Relaxed structures from a DFT study of these cases:
- an N vacancy with added H near the interface of pseudomorphic Al0.25Ga0.75N on GaN(0001)
- an N vacancy near the interface of pseudomorphic Al0.25Ga0.75N on GaN(0001)

They can include metastable forms and reference structures, such as a clean host or a free molecule. Learned potentials proposed many of the starting structures, and made any amorphous part.

A periodic cell (Al20Ga140HN159), relaxed in r2SCAN:
320
Lattice="12.7344 0 0 0 11.0283 0 0 0 25.7721" pbc="T T T"
N 3.181 1.827 0.665
N 6.364 1.83 0.71
N 9.547 1.827 0.662
N 12.731 1.828 0.71
N 1.587 4.583 0.71
N 4.773 4.584 0.711
N 7.953 4.583 0.71
N 11.14 4.584 0.71
N 3.181 7.341 0.711
N 6.363 7.34 0.667
N 9.548 7.342 0.711
N 12.733 7.34 0.663
N 1.591 10.095 0.711
N 4.771 10.097 0.712
N 7.958 10.097 0.709
N 11.139 10.095 0.709
Ga 1.595 0.908 1.332
Ga 4.767 0.91 1.335
Ga 7.96 0.91 1.333
Ga 11.133 0.907 1.331
Ga 3.18 3.659 1.336
Ga 6.362 3.666 1.348
Ga 9.546 3.658 1.332
Ga 12.731 3.664 1.345
Ga 1.584 6.424 1.337
Ga 4.776 6.424 1.34
Ga 7.951 6.424 1.336
Ga 11.146 6.426 1.336
Ga 3.181 9.175 1.349
Ga 6.365 9.172 1.335
Ga 9.548 9.178 1.347
Ga 12.731 9.169 1.336
N 1.591 0.895 3.287
N 4.769 0.9 3.291
N 7.955 0.9 3.288
N 11.132 0.894 3.285
N 3.177 3.653 3.291
N 6.358 3.659 3.299
N 9.542 3.653 3.287
N 12.727 3.655 3.296
N 1.586 6.411 3.292
N 4.77 6.414 3.298
N 7.954 6.414 3.292
N 11.143 6.418 3.291
N 3.18 9.163 3.3
N 6.365 9.167 3.289
N 9.546 9.169 3.297
N 12.73 9.16 3.292
Ga 3.178 1.818 3.931
Ga 6.364 1.819 3.924
Ga 9.546 1.817 3.927
Ga 12.727 1.81 3.913
Ga 1.587 4.574 3.929
Ga 4.765 4.574 3.936
Ga 7.952 4.575 3.928
Ga 11.131 4.577 3.921
Ga 0.002 7.325 3.944
Ga 3.174 7.324 3.942
Ga 6.363 7.331 3.934
Ga 9.548 7.33 3.93
Ga 1.586 10.083 3.924
Ga 4.772 10.085 3.923
Ga 7.955 10.089 3.926
Ga 11.141 10.083 3.928
N 3.176 1.81 5.887
N 6.365 1.816 5.878
N 9.545 1.81 5.88
N 12.722 1.795 5.86
N 1.579 4.558 5.883
N 4.757 4.567 5.894
N 7.946 4.569 5.883
N 11.124 4.573 5.871
N 0.011 7.309 5.904
N 3.168 7.313 5.903
N 6.364 7.324 5.887
N 9.55 7.323 5.885
N 1.585 10.07 5.876
N 4.772 10.076 5.875
N 7.957 10.084 5.881
N 11.144 10.069 5.883
Ga 1.577 0.879 6.496
Ga 4.778 0.886 6.5
Ga 7.953 0.894 6.517
Ga 11.133 0.881 6.509
Ga 3.162 3.649 6.534
Ga 9.539 3.649 6.515
Ga 12.711 3.635 6.487
Ga 6.353 3.653 6.524
Ga 4.771 6.408 6.529
Ga 7.958 6.406 6.522
Ga 11.142 6.404 6.526
Ga 0 9.148 6.529
Ga 3.179 9.159 6.517
Ga 6.367 9.164 6.516
Ga 9.547 9.16 6.521
Ga 1.59 6.372 6.571
N 1.574 0.868 8.446
N 4.787 0.879 8.449
N 12.665 3.598 8.415
N 7.951 0.895 8.471
N 11.121 0.862 8.461
N 3.153 3.629 8.503
N 9.526 3.647 8.469
N 6.342 3.659 8.483
N 4.777 6.412 8.482
N 7.966 6.406 8.476
N 11.153 6.404 8.482
N 0.005 9.131 8.488
N 3.183 9.163 8.469
N 6.375 9.164 8.47
N 9.548 9.155 8.478
N 1.605 6.322 8.553
Ga 3.179 1.77 9.033
Ga 6.362 1.818 9.104
Ga 9.547 1.809 9.1
Ga 12.711 1.775 9.082
Ga 4.741 4.575 9.121
Ga 7.944 4.571 9.117
Ga 11.122 4.562 9.094
Ga 0.028 7.289 9.145
Ga 3.185 7.328 9.129
Ga 6.378 7.329 9.105
Ga 9.561 7.32 9.118
Ga 1.588 10.069 9.109
Ga 4.785 10.077 9.103
Ga 7.963 10.088 9.111
Ga 11.146 10.061 9.114
Ga 1.501 4.434 9.231
N 3.2 1.617 10.982
N 12.714 1.767 11.036
N 9.558 1.828 11.053
N 6.378 1.851 11.063
N 4.749 4.639 11.072
N 7.957 4.584 11.074
N 11.161 4.579 11.05
N 0.081 7.295 11.106
N 9.592 7.329 11.075
N 6.428 7.365 11.058
N 3.273 7.484 11.061
N 1.59 10.088 11.067
N 4.836 10.117 11.059
N 7.984 10.114 11.068
N 11.16 10.073 11.07
H 3.256 2.583 11.281
Ga 0.108 3.659 11.521
Ga 1.548 0.875 11.704
Ga 4.845 0.887 11.717
Ga 7.973 0.926 11.704
Ga 11.132 0.893 11.703
Ga 6.336 3.688 11.702
Ga 9.567 3.664 11.699
Ga 7.993 6.421 11.71
Ga 11.191 6.409 11.718
Ga 4.828 6.517 11.705
Ga 0.016 9.159 11.72
Ga 6.406 9.191 11.711
Ga 9.566 9.172 11.701
Ga 3.224 9.265 11.707
Ga 1.737 6.538 11.845
Ga 2.954 4.51 11.876
N 0.044 3.724 13.546
N 6.367 3.702 13.647
N 9.559 9.207 13.649
N 1.628 0.962 13.65
N 4.754 0.97 13.661
N 7.995 0.958 13.665
N 11.118 0.964 13.661
N 3.163 3.7 13.667
N 9.563 3.658 13.659
N 4.818 6.49 13.676
N 7.939 6.468 13.67
N 11.187 6.476 13.677
N 0.001 9.192 13.68
N 3.201 9.24 13.656
N 6.378 9.178 13.672
N 1.557 6.565 13.812
Ga 0.012 1.889 14.245
Al 3.183 1.883 14.237
Ga 11.171 4.609 14.247
Ga 6.377 1.866 14.287
Al 9.558 1.86 14.267
Ga 4.786 4.629 14.294
Ga 7.971 4.613 14.281
Ga 1.568 4.665 14.323
Ga 3.212 7.414 14.334
Al 6.384 7.377 14.281
Ga 9.56 7.367 14.289
Al 12.716 7.41 14.324
Ga 1.598 10.139 14.294
Ga 4.791 10.144 14.297
Ga 7.971 10.13 14.288
Ga 11.146 10.141 14.288
N 3.188 1.871 16.142
N 0.005 1.908 16.214
N 6.373 1.897 16.241
N 9.554 1.859 16.161
N 4.811 4.604 16.246
N 7.934 4.597 16.238
N 11.184 4.595 16.219
N 6.376 7.375 16.173
N 9.554 7.408 16.245
N 12.719 7.39 16.209
N 1.627 10.12 16.249
N 4.753 10.121 16.249
N 7.996 10.113 16.244
N 11.113 10.12 16.244
N 1.555 4.609 16.266
N 3.202 7.424 16.28
Ga 7.971 0.944 16.846
Ga 1.602 0.957 16.833
Ga 4.77 0.954 16.842
Ga 11.144 0.952 16.837
Al -0.001 3.699 16.847
Ga 3.185 3.694 16.845
Al 6.373 3.698 16.843
Ga 9.56 3.69 16.836
Ga 7.959 6.456 16.849
Al 9.556 9.211 16.845
Ga 1.586 6.476 16.854
Ga 4.793 6.462 16.863
Ga 11.146 6.451 16.854
Ga -0.001 9.22 16.864
Al 3.191 9.226 16.86
Ga 6.374 9.207 16.852
N -0.001 3.692 18.736
N 6.37 3.692 18.733
N 3.186 9.214 18.746
N 9.554 9.205 18.736
N 1.627 0.96 18.794
N 4.743 0.958 18.8
N 7.995 0.954 18.802
N 11.114 0.957 18.796
N 3.186 3.655 18.802
N 9.554 3.654 18.796
N 1.562 6.472 18.811
N 4.813 6.468 18.815
N 7.928 6.467 18.805
N 11.175 6.463 18.809
N 0.002 9.174 18.816
N 6.37 9.168 18.808
Ga 0.002 1.86 19.409
Al 3.185 1.856 19.407
Ga 6.37 1.86 19.407
Al 9.554 1.854 19.403
Ga 1.587 4.609 19.407
Ga 4.784 4.606 19.411
Ga 7.957 4.606 19.408
Ga 11.148 4.605 19.413
Al 0 7.369 19.409
Ga 3.187 7.377 19.413
Al 6.372 7.367 19.413
Ga 9.553 7.373 19.412
Ga 1.599 10.129 19.413
Ga 4.774 10.126 19.413
Ga 7.968 10.121 19.41
Ga 11.137 10.126 19.411
N 3.184 1.846 21.296
N 9.552 1.846 21.293
N -0.001 7.36 21.298
N 6.369 7.36 21.3
N 0.001 1.883 21.366
N 6.368 1.883 21.365
N 1.559 4.583 21.366
N 4.809 4.583 21.368
N 7.927 4.583 21.365
N 11.175 4.582 21.369
N 3.185 7.399 21.37
N 9.551 7.397 21.368
N 1.626 10.101 21.369
N 4.744 10.099 21.369
N 7.993 10.098 21.367
N 11.109 10.099 21.368
Ga 1.599 0.931 21.974
Ga 4.769 0.931 21.972
Ga 7.966 0.93 21.969
Ga 11.136 0.93 21.971
Al 0 3.682 21.972
Ga 3.183 3.675 21.971
Al 6.367 3.682 21.972
Ga 9.55 3.674 21.972
Ga 1.585 6.444 21.97
Ga 4.782 6.444 21.972
Ga 7.953 6.443 21.973
Ga 11.149 6.443 21.972
Ga 0 9.19 21.97
Al 3.184 9.198 21.973
Ga 6.368 9.19 21.973
Al 9.551 9.197 21.973
N 1.625 0.938 23.929
N 4.739 0.938 23.928
N 7.992 0.938 23.926
N 11.106 0.937 23.927
N 3.182 3.634 23.927
N 9.549 3.634 23.927
N 6.365 3.674 23.864
N 12.733 3.674 23.864
N 1.556 6.451 23.927
N 4.809 6.451 23.928
N 7.923 6.451 23.928
N 11.176 6.451 23.927
N -0.001 9.148 23.926
N 6.366 9.148 23.929
N 3.183 9.188 23.865
N 9.549 9.188 23.864
Al 3.183 1.836 24.539
Ga 6.366 1.84 24.53
Al 9.549 1.835 24.538
Ga 12.733 1.84 24.53
Ga 1.587 4.59 24.53
Ga 4.777 4.591 24.531
Ga 7.953 4.59 24.53
Ga 11.145 4.59 24.53
Al -0.001 7.349 24.538
Al 6.365 7.349 24.54
Ga 3.183 7.353 24.53
Ga 9.55 7.354 24.531
Ga 1.594 10.104 24.531
Ga 4.77 10.104 24.532
Ga 7.962 10.104 24.53
Ga 11.138 10.103 24.529

A periodic cell (Al20Ga140HN159), relaxed in r2SCAN:
320
Lattice="12.7344 0 0 0 11.0283 0 0 0 25.7721" pbc="T T T"
N 3.171 1.841 0.669
N 6.351 1.842 0.716
N 9.536 1.839 0.665
N 12.722 1.841 0.713
N 1.577 4.597 0.714
N 4.762 4.597 0.716
N 7.94 4.596 0.713
N 11.13 4.597 0.712
N 3.17 7.356 0.717
N 6.35 7.355 0.671
N 9.536 7.357 0.711
N 12.722 7.355 0.667
N 1.581 10.111 0.716
N 4.759 10.112 0.718
N 7.945 10.111 0.713
N 11.128 10.109 0.711
Ga 1.586 0.925 1.34
Ga 4.754 0.925 1.345
Ga 7.948 0.924 1.338
Ga 11.123 0.924 1.333
Ga 3.169 3.673 1.342
Ga 9.533 3.672 1.333
Ga 12.72 3.679 1.348
Ga 1.573 6.439 1.34
Ga 4.764 6.437 1.345
Ga 7.937 6.439 1.337
Ga 11.133 6.441 1.334
Ga 6.351 9.187 1.342
Ga 9.535 9.194 1.346
Ga 12.721 9.188 1.339
Ga 6.349 3.679 1.354
Ga 3.17 9.192 1.355
N 1.578 0.927 3.295
N 4.746 0.927 3.302
N 7.935 0.925 3.293
N 11.117 0.926 3.286
N 3.159 3.68 3.297
N 6.337 3.681 3.307
N 9.522 3.679 3.285
N 12.711 3.681 3.298
N 1.567 6.44 3.296
N 4.752 6.437 3.303
N 7.93 6.441 3.291
N 11.121 6.445 3.288
N 3.163 9.193 3.307
N 6.341 9.195 3.298
N 9.526 9.198 3.296
N 12.715 9.196 3.295
Ga 6.341 1.842 3.936
Ga 9.526 1.843 3.927
Ga 12.713 1.838 3.922
Ga 1.569 4.602 3.932
Ga 4.744 4.599 3.947
Ga 7.931 4.602 3.927
Ga 11.113 4.602 3.914
Ga 3.159 7.355 3.941
Ga 6.341 7.358 3.938
Ga 9.524 7.359 3.923
Ga 12.713 7.359 3.934
Ga 1.573 10.118 3.933
Ga 4.751 10.118 3.941
Ga 7.933 10.116 3.931
Ga 11.119 10.117 3.923
Ga 3.161 1.852 3.951
N 6.335 1.842 5.891
N 9.519 1.846 5.879
N 12.708 1.835 5.872
N 3.155 1.866 5.912
N 1.553 4.604 5.886
N 4.73 4.598 5.908
N 7.92 4.605 5.879
N 11.098 4.607 5.861
N 3.149 7.355 5.9
N 6.332 7.363 5.892
N 9.513 7.364 5.875
N 12.705 7.364 5.89
N 1.571 10.124 5.888
N 4.742 10.123 5.899
N 7.928 10.118 5.886
N 11.11 10.12 5.876
Ga 1.568 0.933 6.531
Ga 4.741 0.934 6.543
Ga 7.929 0.927 6.523
Ga 11.112 0.93 6.512
Ga 6.332 3.681 6.526
Ga 9.512 3.685 6.508
Ga 12.687 3.679 6.488
Ga 1.556 6.431 6.536
Ga 4.745 6.439 6.535
Ga 7.925 6.441 6.518
Ga 11.102 6.441 6.497
Ga 3.154 9.194 6.535
Ga 6.336 9.203 6.527
Ga 9.52 9.2 6.516
Ga 12.706 9.213 6.506
Ga 3.128 3.704 6.576
N 12.636 3.661 8.417
N 11.092 6.447 8.447
N 1.575 0.94 8.488
N 4.732 0.941 8.503
N 7.929 0.928 8.476
N 11.106 0.93 8.464
N 6.332 3.677 8.476
N 9.498 3.684 8.458
N 1.534 6.436 8.502
N 4.746 6.439 8.487
N 7.924 6.442 8.472
N 3.151 9.186 8.495
N 6.334 9.208 8.482
N 9.52 9.203 8.474
N 12.704 9.231 8.456
N 3.09 3.737 8.558
Ga 12.674 7.389 9.036
Ga 6.341 1.843 9.125
Ga 12.7 1.843 9.096
Ga 9.521 1.853 9.104
Ga 4.749 4.601 9.136
Ga 7.923 4.604 9.113
Ga 11.08 4.609 9.083
Ga 3.144 7.337 9.127
Ga 6.338 7.367 9.11
Ga 9.512 7.365 9.104
Ga 1.568 10.129 9.117
Ga 4.74 10.121 9.128
Ga 7.93 10.122 9.115
Ga 11.109 10.133 9.105
Ga 3.148 1.888 9.152
Ga 1.41 4.604 9.228
N 11.094 4.628 11.038
N 12.551 7.5 10.983
N 6.372 1.822 11.083
N 0.008 1.874 11.053
N 3.187 1.924 11.113
N 9.54 1.857 11.058
N 4.931 4.593 11.068
N 7.995 4.612 11.068
N 3.19 7.303 11.078
N 6.389 7.381 11.062
N 9.529 7.379 11.06
N 1.587 10.14 11.076
N 4.745 10.11 11.085
N 7.946 10.121 11.071
N 11.114 10.168 11.062
H 0.693 7.095 11.293
Ga 0.057 3.792 11.525
Ga 4.767 0.927 11.728
Ga 7.967 0.919 11.715
Ga 1.604 0.968 11.72
Ga 11.14 0.973 11.704
Ga 6.449 3.656 11.715
Ga 9.56 3.682 11.71
Ga 4.856 6.424 11.713
Ga 7.963 6.444 11.71
Ga 11.086 6.439 11.701
Ga 3.152 9.157 11.71
Ga 6.358 9.207 11.715
Ga 9.54 9.213 11.697
Ga 12.701 9.296 11.715
Ga 3.348 3.74 11.856
Ga 2.183 5.802 11.873
N 0.067 3.692 13.549
N 11.192 6.45 13.648
N 9.567 9.191 13.644
N 1.65 0.929 13.679
N 4.774 0.909 13.688
N 8.014 0.932 13.675
N 11.135 0.944 13.664
N 9.589 3.637 13.668
N 6.418 3.663 13.665
N 1.594 6.4 13.667
N 4.84 6.437 13.682
N 7.952 6.447 13.672
N 6.386 9.145 13.674
N 0.013 9.151 13.658
N 3.193 9.17 13.655
N 3.281 3.573 13.822
Ga 11.2 4.586 14.248
Al 0.032 7.333 14.235
Al 3.223 1.787 14.329
Ga 6.391 1.826 14.302
Al 9.574 1.837 14.276
Ga 0.029 1.857 14.251
Ga 1.642 4.538 14.329
Ga 4.843 4.584 14.342
Ga 8.001 4.591 14.297
Ga 3.209 7.337 14.297
Al 6.395 7.346 14.285
Ga 9.573 7.353 14.285
Ga 1.605 10.101 14.29
Ga 4.793 10.086 14.294
Ga 7.975 10.105 14.291
Ga 11.157 10.113 14.286
N 0.026 7.339 16.141
N 3.204 1.801 16.215
N 9.57 1.831 16.169
N 0.02 1.874 16.222
N 11.208 4.567 16.217
N 6.391 7.344 16.177
N 9.574 7.381 16.24
N 1.636 10.078 16.245
N 8.008 10.084 16.247
N 11.13 10.085 16.24
N 6.386 1.863 16.259
N 1.585 4.555 16.271
N 4.845 4.573 16.287
N 7.957 4.57 16.252
N 3.204 7.374 16.25
N 4.762 10.073 16.252
Ga 11.159 0.919 16.84
Ga 9.583 3.664 16.842
Ga 1.603 6.424 16.848
Ga 11.175 6.426 16.832
Ga 0.015 9.166 16.84
Al 3.198 9.179 16.85
Al 9.569 9.184 16.844
Ga 1.604 0.908 16.857
Ga 4.795 0.9 16.871
Ga 7.987 0.915 16.854
Ga 3.216 3.647 16.859
Al 0.019 3.664 16.852
Al 6.4 3.665 16.865
Ga 4.805 6.433 16.867
Ga 7.977 6.429 16.854
Ga 6.387 9.173 16.856
N 0.011 3.666 18.74
N 3.194 9.182 18.741
N 9.563 9.183 18.735
N 1.63 0.928 18.813
N 4.759 0.926 18.823
N 8.007 0.931 18.81
N 11.123 0.932 18.799
N 3.2 3.628 18.817
N 9.569 3.632 18.801
N 6.387 3.666 18.752
N 1.57 6.444 18.805
N 4.821 6.448 18.82
N 7.94 6.446 18.81
N 11.19 6.444 18.794
N 0.01 9.141 18.799
N 6.38 9.145 18.812
Ga 0.009 1.837 19.417
Al 3.194 1.827 19.414
Ga 6.383 1.835 19.422
Al 9.565 1.832 19.408
Ga 1.599 4.583 19.411
Ga 4.796 4.584 19.417
Ga 7.972 4.585 19.416
Ga 11.162 4.587 19.412
Al 0.01 7.343 19.408
Al 6.381 7.346 19.418
Ga 3.193 7.352 19.416
Ga 9.566 7.352 19.408
Ga 1.605 10.096 19.413
Ga 4.781 10.094 19.42
Ga 7.978 10.099 19.414
Ga 11.149 10.099 19.407
N 3.187 1.832 21.303
N 9.556 1.835 21.298
N 0.004 7.347 21.297
N 6.373 7.348 21.305
N 0.003 1.872 21.372
N 6.372 1.871 21.377
N 1.563 4.571 21.369
N 4.813 4.572 21.374
N 7.932 4.572 21.372
N 11.18 4.573 21.369
N 3.186 7.385 21.373
N 9.557 7.386 21.367
N 1.627 10.084 21.37
N 4.746 10.083 21.376
N 7.996 10.086 21.371
N 11.114 10.086 21.366
Ga 1.601 0.917 21.976
Ga 4.772 0.917 21.977
Ga 7.97 0.919 21.976
Ga 11.139 0.918 21.974
Al 0.003 3.673 21.975
Ga 3.187 3.664 21.975
Al 6.371 3.672 21.977
Ga 9.555 3.665 21.975
Ga 1.588 6.432 21.975
Ga 4.785 6.433 21.977
Ga 7.957 6.433 21.976
Ga 11.153 6.434 21.974
Ga 0.002 9.178 21.973
Al 3.185 9.185 21.979
Ga 6.371 9.178 21.978
Al 9.554 9.186 21.973
N 1.622 0.937 23.931
N 4.735 0.938 23.933
N 7.989 0.938 23.931
N 11.102 0.938 23.93
N 3.179 3.635 23.931
N 9.546 3.635 23.93
N 6.362 3.675 23.869
N 12.73 3.675 23.867
N 1.552 6.452 23.931
N 4.805 6.452 23.933
N 7.919 6.453 23.931
N 11.173 6.453 23.93
N 6.362 9.149 23.933
N 12.73 9.149 23.929
N 3.178 9.189 23.87
N 9.546 9.189 23.866
Al 3.178 1.838 24.544
Ga 6.361 1.842 24.536
Al 9.544 1.837 24.541
Ga 12.729 1.841 24.533
Ga 1.583 4.592 24.534
Ga 4.773 4.592 24.535
Ga 7.948 4.592 24.534
Ga 11.141 4.592 24.532
Ga 3.178 7.355 24.536
Al 6.36 7.352 24.544
Ga 9.545 7.356 24.532
Al 12.729 7.352 24.542
Ga 1.59 10.106 24.535
Ga 4.765 10.107 24.537
Ga 7.957 10.106 24.534
Ga 11.133 10.105 24.532

A periodic cell (Al20Ga140HN159), relaxed in r2SCAN:
320
Lattice="12.7344 0 0 0 11.0283 0 0 0 25.7721" pbc="T T T"
N 3.177 1.844 0.663
N 6.359 1.846 0.711
N 9.542 1.841 0.662
N 12.728 1.843 0.709
N 1.583 4.598 0.709
N 4.769 4.597 0.709
N 7.947 4.598 0.709
N 11.136 4.596 0.706
N 3.18 7.359 0.71
N 6.361 7.357 0.663
N 9.543 7.358 0.705
N 12.729 7.357 0.66
N 1.588 10.114 0.704
N 4.769 10.116 0.709
N 7.954 10.112 0.708
N 11.133 10.111 0.704
Ga 1.592 0.927 1.332
Ga 4.762 0.929 1.336
Ga 7.955 0.925 1.333
Ga 11.128 0.924 1.328
Ga 3.176 3.675 1.334
Ga 6.357 3.681 1.349
Ga 9.54 3.673 1.329
Ga 12.726 3.679 1.342
Ga 1.581 6.441 1.329
Ga 4.776 6.438 1.332
Ga 7.947 6.44 1.332
Ga 11.139 6.44 1.324
Ga 3.178 9.198 1.339
Ga 6.36 9.189 1.333
Ga 9.543 9.193 1.342
Ga 12.728 9.191 1.325
N 1.587 0.924 3.288
N 4.758 0.931 3.295
N 7.945 0.923 3.289
N 11.125 0.919 3.283
N 3.168 3.68 3.292
N 6.347 3.682 3.303
N 9.532 3.675 3.284
N 12.72 3.678 3.295
N 1.582 6.442 3.288
N 4.772 6.433 3.289
N 7.946 6.437 3.289
N 11.131 6.438 3.278
N 3.176 9.203 3.29
N 6.356 9.192 3.29
N 9.539 9.191 3.294
N 12.726 9.197 3.279
Ga 3.169 1.849 3.942
Ga 6.354 1.843 3.93
Ga 9.536 1.84 3.924
Ga 12.721 1.832 3.915
Ga 1.577 4.6 3.92
Ga 4.753 4.598 3.942
Ga 7.943 4.598 3.927
Ga 11.122 4.599 3.914
Ga 3.185 7.365 3.906
Ga 6.359 7.356 3.931
Ga 9.54 7.352 3.924
Ga 12.716 7.362 3.908
Ga 1.581 10.114 3.925
Ga 4.769 10.121 3.926
Ga 7.948 10.112 3.926
Ga 11.132 10.108 3.921
N 6.35 1.845 5.886
N 9.531 1.835 5.877
N 12.716 1.821 5.865
N 3.159 1.861 5.905
N 1.56 4.617 5.883
N 4.733 4.596 5.907
N 7.933 4.595 5.882
N 11.112 4.598 5.864
N 9.54 7.346 5.88
N 3.192 7.376 5.856
N 6.358 7.357 5.886
N 12.71 7.365 5.86
N 1.579 10.111 5.883
N 4.77 10.129 5.881
N 7.949 10.11 5.882
N 11.13 10.098 5.876
Ga 1.585 6.477 6.427
Ga 1.574 0.92 6.523
Ga 4.757 0.937 6.525
Ga 7.939 0.919 6.52
Ga 11.117 0.906 6.501
Ga 6.338 3.682 6.527
Ga 9.525 3.672 6.513
Ga 12.701 3.666 6.484
Ga 4.766 6.441 6.521
Ga 7.949 6.431 6.52
Ga 11.134 6.428 6.512
Ga 3.183 9.209 6.513
Ga 6.356 9.197 6.522
Ga 9.537 9.182 6.518
Ga 12.722 9.191 6.524
Ga 3.125 3.699 6.564
N 12.616 3.572 8.397
N 1.648 6.602 8.389
N 11.077 0.846 8.453
N 1.575 0.909 8.482
N 4.762 0.943 8.483
N 7.93 0.91 8.474
N 3.086 3.703 8.547
N 6.324 3.684 8.481
N 9.506 3.655 8.466
N 4.778 6.441 8.474
N 7.958 6.422 8.474
N 11.157 6.409 8.47
N 0.003 9.158 8.485
N 3.201 9.237 8.467
N 6.359 9.195 8.477
N 9.534 9.157 8.473
H 1.86 5.624 8.563
Ga 12.646 1.72 9.093
Ga 9.523 1.818 9.109
Ga 6.356 1.85 9.124
Ga 4.736 4.609 9.144
Ga 7.931 4.588 9.117
Ga 11.104 4.564 9.093
Ga 0.002 7.321 9.147
Ga 9.556 7.323 9.116
Ga 3.257 7.434 9.135
Ga 6.38 7.355 9.115
Ga 1.59 10.101 9.123
Ga 4.788 10.14 9.127
Ga 7.956 10.101 9.116
Ga 11.127 10.052 9.119
Ga 3.18 1.824 9.151
Ga 1.392 3.944 9.559
N 11.124 4.568 11.049
N 12.667 1.7 11.056
N 6.368 1.849 11.076
N 9.546 1.808 11.062
N 3.143 1.968 11.106
N 4.84 4.636 11.078
N 7.977 4.591 11.07
N 0.123 7.238 11.086
N 9.595 7.316 11.069
N 3.271 7.422 11.066
N 6.417 7.38 11.065
N 11.162 10.024 11.071
N 1.609 10.11 11.074
N 7.977 10.105 11.071
N 4.791 10.176 11.08
Ga 12.709 3.578 11.581
Ga 11.103 0.832 11.723
Ga 1.592 0.929 11.712
Ga 7.951 0.912 11.713
Ga 4.749 0.994 11.726
Ga 9.55 3.648 11.707
Ga 6.386 3.684 11.711
Ga 7.989 6.427 11.711
Ga 11.204 6.4 11.707
Ga 4.832 6.47 11.716
Ga 0.052 9.121 11.711
Ga 3.212 9.227 11.715
Ga 6.375 9.216 11.713
Ga 9.557 9.151 11.703
Ga 3.148 3.948 11.793
Ga 1.815 6.28 11.768
N 0.048 3.679 13.551
N 9.562 9.182 13.649
N 1.637 0.938 13.67
N 7.997 0.937 13.672
N 11.115 0.925 13.675
N 4.756 0.952 13.681
N 3.217 3.65 13.736
N 9.572 3.633 13.665
N 6.389 3.683 13.657
N 11.201 6.447 13.665
N 1.593 6.482 13.736
N 4.834 6.465 13.679
N 7.95 6.451 13.671
N 0.017 9.151 13.669
N 3.205 9.206 13.659
N 6.381 9.163 13.672
Ga 0.014 1.843 14.259
Al 3.195 1.846 14.282
Ga 6.379 1.847 14.295
Al 9.56 1.833 14.276
Ga 1.615 4.612 14.292
Ga 4.807 4.611 14.311
Ga 7.983 4.596 14.29
Ga 11.179 4.587 14.253
Ga 9.575 7.344 14.286
Al 0.024 7.355 14.282
Ga 3.215 7.372 14.311
Al 6.392 7.361 14.279
Ga 1.605 10.112 14.29
Ga 4.793 10.124 14.293
Ga 7.975 10.11 14.29
Ga 11.158 10.098 14.288
N 3.194 1.839 16.177
N 9.56 1.839 16.167
N 0.009 1.883 16.222
N 7.946 4.58 16.245
N 11.195 4.573 16.218
N 0.009 7.358 16.177
N 6.386 7.359 16.173
N 9.568 7.387 16.242
N 1.633 10.095 16.247
N 4.76 10.099 16.249
N 8.005 10.094 16.245
N 11.124 10.091 16.243
N 6.38 1.879 16.25
N 1.567 4.579 16.25
N 4.827 4.588 16.262
N 3.206 7.398 16.264
Ga 1.605 0.928 16.843
Ga 7.976 0.925 16.85
Ga 11.149 0.925 16.838
Al 0.012 3.677 16.843
Ga 3.195 3.674 16.845
Ga 9.57 3.672 16.839
Ga 1.599 6.442 16.844
Ga 7.969 6.44 16.849
Ga 11.164 6.433 16.842
Al 9.564 9.19 16.843
Ga 4.78 0.929 16.853
Al 6.384 3.681 16.851
Ga 4.801 6.446 16.86
Ga 0.011 9.185 16.852
Al 3.197 9.2 16.851
Ga 6.381 9.189 16.851
N 0.006 3.678 18.734
N 6.378 3.68 18.741
N 3.192 9.198 18.741
N 9.559 9.192 18.735
N 1.629 0.944 18.802
N 4.751 0.943 18.809
N 8.001 0.941 18.806
N 11.118 0.942 18.797
N 3.192 3.643 18.805
N 9.562 3.642 18.798
N 1.568 6.456 18.805
N 4.819 6.458 18.815
N 7.935 6.456 18.806
N 11.184 6.451 18.801
N 0.008 9.156 18.808
N 6.376 9.156 18.808
Ga 0.006 1.848 19.408
Al 3.189 1.843 19.406
Ga 6.376 1.848 19.411
Al 9.56 1.842 19.404
Ga 1.594 4.596 19.406
Ga 4.79 4.596 19.41
Ga 7.965 4.595 19.408
Ga 11.156 4.594 19.409
Al 0.008 7.354 19.405
Ga 3.191 7.364 19.409
Al 6.377 7.357 19.412
Ga 9.561 7.361 19.407
Ga 1.604 10.112 19.41
Ga 4.778 10.111 19.412
Ga 7.974 10.109 19.409
Ga 11.144 10.11 19.407
N 3.186 1.842 21.296
N 9.555 1.842 21.294
N 0.003 7.355 21.295
N 6.372 7.357 21.3
N 0.003 1.88 21.366
N 6.371 1.88 21.368
N 1.562 4.58 21.365
N 4.812 4.58 21.368
N 7.93 4.579 21.366
N 11.179 4.579 21.366
N 3.187 7.395 21.368
N 9.555 7.394 21.365
N 1.628 10.095 21.367
N 4.747 10.095 21.369
N 7.996 10.094 21.367
N 11.112 10.095 21.365
Ga 1.601 0.928 21.969
Ga 4.771 0.928 21.97
Ga 7.969 0.927 21.969
Ga 11.139 0.927 21.968
Al 0.003 3.68 21.97
Ga 3.186 3.673 21.968
Al 6.37 3.68 21.97
Ga 9.554 3.672 21.969
Ga 1.588 6.44 21.968
Ga 4.785 6.441 21.97
Ga 7.957 6.44 21.97
Ga 11.152 6.44 21.968
Ga 0.002 9.187 21.967
Al 3.187 9.194 21.971
Ga 6.371 9.187 21.971
Al 9.554 9.194 21.969
N 1.625 0.944 23.926
N 4.739 0.944 23.927
N 7.991 0.943 23.926
N 11.105 0.943 23.925
N 3.181 3.64 23.926
N 9.548 3.639 23.926
N 6.365 3.68 23.863
N 12.733 3.68 23.863
N 1.556 6.457 23.926
N 4.809 6.457 23.927
N 7.922 6.457 23.926
N 11.176 6.457 23.925
N 3.183 9.195 23.864
N 6.366 9.154 23.928
N 9.548 9.194 23.861
N 12.733 9.154 23.924
Al 3.181 1.843 24.537
Ga 6.365 1.847 24.529
Al 9.548 1.841 24.536
Ga 12.732 1.846 24.527
Ga 1.586 4.597 24.527
Ga 4.777 4.597 24.527
Ga 7.952 4.597 24.528
Ga 11.144 4.596 24.526
Ga 3.183 7.361 24.528
Al 6.365 7.356 24.537
Ga 9.548 7.36 24.525
Al 12.733 7.356 24.534
Ga 1.594 10.112 24.524
Ga 4.771 10.113 24.528
Ga 7.961 10.111 24.528
Ga 11.136 10.111 24.524
